Relaxed point defects in BiRhWO6 (P3)

Each is one defect in a periodic cell, named by the atoms that it adds and removes. Nearby atoms may have rearranged, and its site needn't be the most stable one. Unless it was free, the lattice is the bulk crystal's, which may come from another functional.

N in place of one O atom (Bi8NO47Rh8W8, charge -1), loosely relaxed in r2SCAN:
72
Lattice="0 0 10.0771 5.1919 8.9926 0 -5.1919 8.9926 0" pbc="T T T"
Bi -2.592 4.489 0.029
Bi 2.559 4.474 0.108
Bi -0.018 8.963 0.052
Bi -5.074 8.99 0.154
O -0.721 4.562 1.412
O 1.583 6.096 1.403
O -0.881 7.306 1.389
O -3.313 9.003 1.413
O 1.872 9.058 1.422
O -1.029 10.601 1.356
O 4.188 10.583 1.418
O -3.487 11.803 1.38
O 1.719 11.807 1.406
O -0.73 13.544 1.429
O 1.583 15.085 1.391
O -0.869 16.305 1.431
Rh 0.011 2.98 2.491
Rh -2.582 7.491 2.492
Rh 2.596 7.487 2.493
W 2.588 10.499 2.537
Rh -0.038 11.964 2.511
W 0.025 14.98 2.549
W -0.019 5.977 2.567
W -2.478 10.597 2.644
O 0.744 4.555 3.563
O -1.57 6.084 3.624
O 0.88 7.32 3.577
O -1.841 9.043 3.554
O 3.298 9.057 3.585
O -4.181 10.557 3.554
O 0.997 10.58 3.604
O 3.481 11.805 3.598
O 0.703 13.532 3.583
O -1.577 15.09 3.58
O 0.904 16.296 3.611
N -1.702 11.879 3.698
Bi -5.169 9.014 5.049
Bi -0.003 8.995 5.1
Bi -2.545 13.483 5.069
Bi 2.559 13.455 5.138
O -0.714 4.562 6.44
O -0.909 7.31 6.446
O -3.301 9.059 6.436
O 1.885 9.086 6.433
O 4.183 10.585 6.434
O -3.478 11.792 6.411
O 1.552 6.174 6.484
O -0.989 10.588 6.454
O 1.723 11.838 6.472
O -0.702 13.565 6.454
O 1.579 15.084 6.45
O -0.887 16.329 6.45
Rh 0.007 2.991 7.517
Rh -2.606 7.49 7.532
Rh 2.583 7.529 7.545
Rh 0.009 11.995 7.537
W -0.007 5.991 7.575
W -2.6 10.5 7.579
W 2.626 10.46 7.616
W -0.024 15.012 7.603
O 0.697 4.559 8.624
O -1.6 6.106 8.646
O 0.868 7.336 8.627
O -1.887 9.058 8.616
O -4.177 10.599 8.627
O 1.016 10.599 8.615
O -1.719 11.823 8.611
O 3.487 11.845 8.615
O 0.698 13.569 8.634
O -1.606 15.113 8.628
O 0.884 16.313 8.638
O 3.301 9.084 8.671

N in place of one O atom (Bi8NO47Rh8W8, charge +1), loosely relaxed in r2SCAN:
72
Lattice="0 0 10.0771 5.1919 8.9926 0 -5.1919 8.9926 0" pbc="T T T"
Bi 2.586 4.626 0.049
Bi -0.014 17.938 0.057
Bi -2.593 4.511 0.162
O -0.835 10.6 1.202
O 4.142 10.541 1.278
O -0.697 4.524 1.437
O 1.503 6.178 1.373
O 1.867 9.053 1.351
O -3.304 11.873 1.401
O -0.972 7.348 1.477
O 1.719 11.865 1.456
O -0.696 13.595 1.473
O 1.511 15.263 1.477
O -0.945 16.342 1.475
N -3.606 9.264 1.87
Rh 0.071 2.887 2.33
W -2.208 10.659 2.438
Rh 2.527 7.5 2.519
W 2.632 10.396 2.548
Rh 0.017 12.011 2.496
W -0.059 6.001 2.601
Rh -2.689 7.638 2.63
W -0.021 15.046 2.589
O -4.144 10.127 3.04
O 0.714 4.495 3.48
O 1.047 10.613 3.547
O 3.592 11.73 3.471
O -1.629 6.081 3.605
O 3.293 9.029 3.642
O -1.737 9.2 3.554
O 0.697 13.543 3.575
O -1.653 15.113 3.612
O 0.846 7.282 3.655
O -1.68 11.921 3.716
O 0.841 16.281 3.781
Bi 2.537 4.58 5.104
Bi 2.587 13.41 5.068
Bi 0.049 9.02 5.187
Bi -0.003 17.942 5.206
O -0.696 4.579 6.41
O -0.831 7.343 6.449
O -3.555 11.749 6.412
O -0.728 13.568 6.388
O -0.816 16.34 6.444
O 1.622 6.139 6.478
O -3.304 9.021 6.479
O 1.913 9.1 6.497
O -1.029 10.596 6.497
O 4.128 10.657 6.481
O 1.674 11.832 6.489
O 1.658 14.976 6.46
Rh -2.562 7.461 7.523
Rh 2.657 7.522 7.524
Rh -0.027 3.019 7.565
W -0.015 5.958 7.569
W -2.647 10.514 7.614
Rh -0.044 12.012 7.551
W 0.064 14.885 7.593
W 2.591 10.544 7.659
O 0.764 4.57 8.636
O 0.952 7.286 8.582
O -1.96 9.051 8.642
O 0.953 10.6 8.635
O -1.78 11.862 8.613
O -1.537 15.102 8.59
O 0.924 16.26 8.571
O -1.53 6.101 8.672
O 3.297 9.105 8.668
O -4.241 10.604 8.658
O 3.436 11.907 8.695
O 0.705 13.528 8.712
Bi 0.065 8.8 10.034

N in place of one O atom (Bi8NO47Rh8W8, atomic moments summing to 1 μB), loosely relaxed in r2SCAN:
72
Lattice="0 0 10.0771 5.1919 8.9926 0 -5.1919 8.9926 0" pbc="T T T"
Bi -0.005 8.973 0.003
Bi 2.584 13.47 0.015
Bi 2.567 4.491 0.097
Bi -5.085 8.981 0.14
O -0.886 7.299 1.348
O -1.035 10.608 1.339
O -0.723 4.556 1.412
O 1.594 6.083 1.422
O -3.324 8.987 1.437
O 1.879 9.054 1.403
O 4.194 10.594 1.412
O -3.5 11.791 1.394
O 1.709 11.801 1.394
O -0.731 13.537 1.439
O 1.584 15.084 1.391
O -0.872 16.294 1.422
Rh 0.026 2.973 2.474
W -0.055 6.003 2.537
Rh -2.573 7.477 2.488
Rh 2.601 7.485 2.487
W 2.57 10.485 2.526
Rh -0.04 11.961 2.506
W -2.458 10.577 2.634
W 0.025 14.98 2.554
O 0.71 4.534 3.536
O -4.168 10.579 3.548
O -1.573 6.083 3.648
O 0.877 7.31 3.556
O -1.827 9.031 3.552
O 3.301 9.06 3.573
O 0.992 10.573 3.599
O 3.487 11.807 3.564
O 0.706 13.524 3.579
O -1.57 15.104 3.587
O 0.923 16.292 3.603
N -1.69 11.882 3.681
Bi -2.585 13.491 5.046
Bi -5.172 9.018 5.055
Bi 0.013 8.971 5.122
Bi 2.573 13.437 5.133
O -0.697 4.553 6.437
O 1.904 9.071 6.439
O 4.193 10.59 6.432
O -3.475 11.787 6.394
O -0.884 16.326 6.444
O 1.557 6.172 6.481
O -0.918 7.306 6.458
O -3.323 9.055 6.45
O -0.99 10.572 6.452
O 1.715 11.817 6.464
O -0.732 13.565 6.454
O 1.578 15.069 6.453
Rh 0.021 2.984 7.519
Rh -2.618 7.486 7.535
Rh 2.595 7.512 7.547
Rh 0.001 11.993 7.527
W -0.007 5.98 7.576
W -2.605 10.508 7.571
W 2.631 10.458 7.611
W -0.026 15.001 7.586
O 0.706 4.555 8.628
O -1.602 6.101 8.635
O 0.877 7.331 8.625
O -1.89 9.055 8.605
O -4.175 10.591 8.641
O 1.019 10.602 8.607
O -1.727 11.831 8.603
O 3.497 11.843 8.603
O 0.698 13.562 8.627
O -1.604 15.096 8.64
O 0.867 16.322 8.631
O 3.315 9.074 8.664
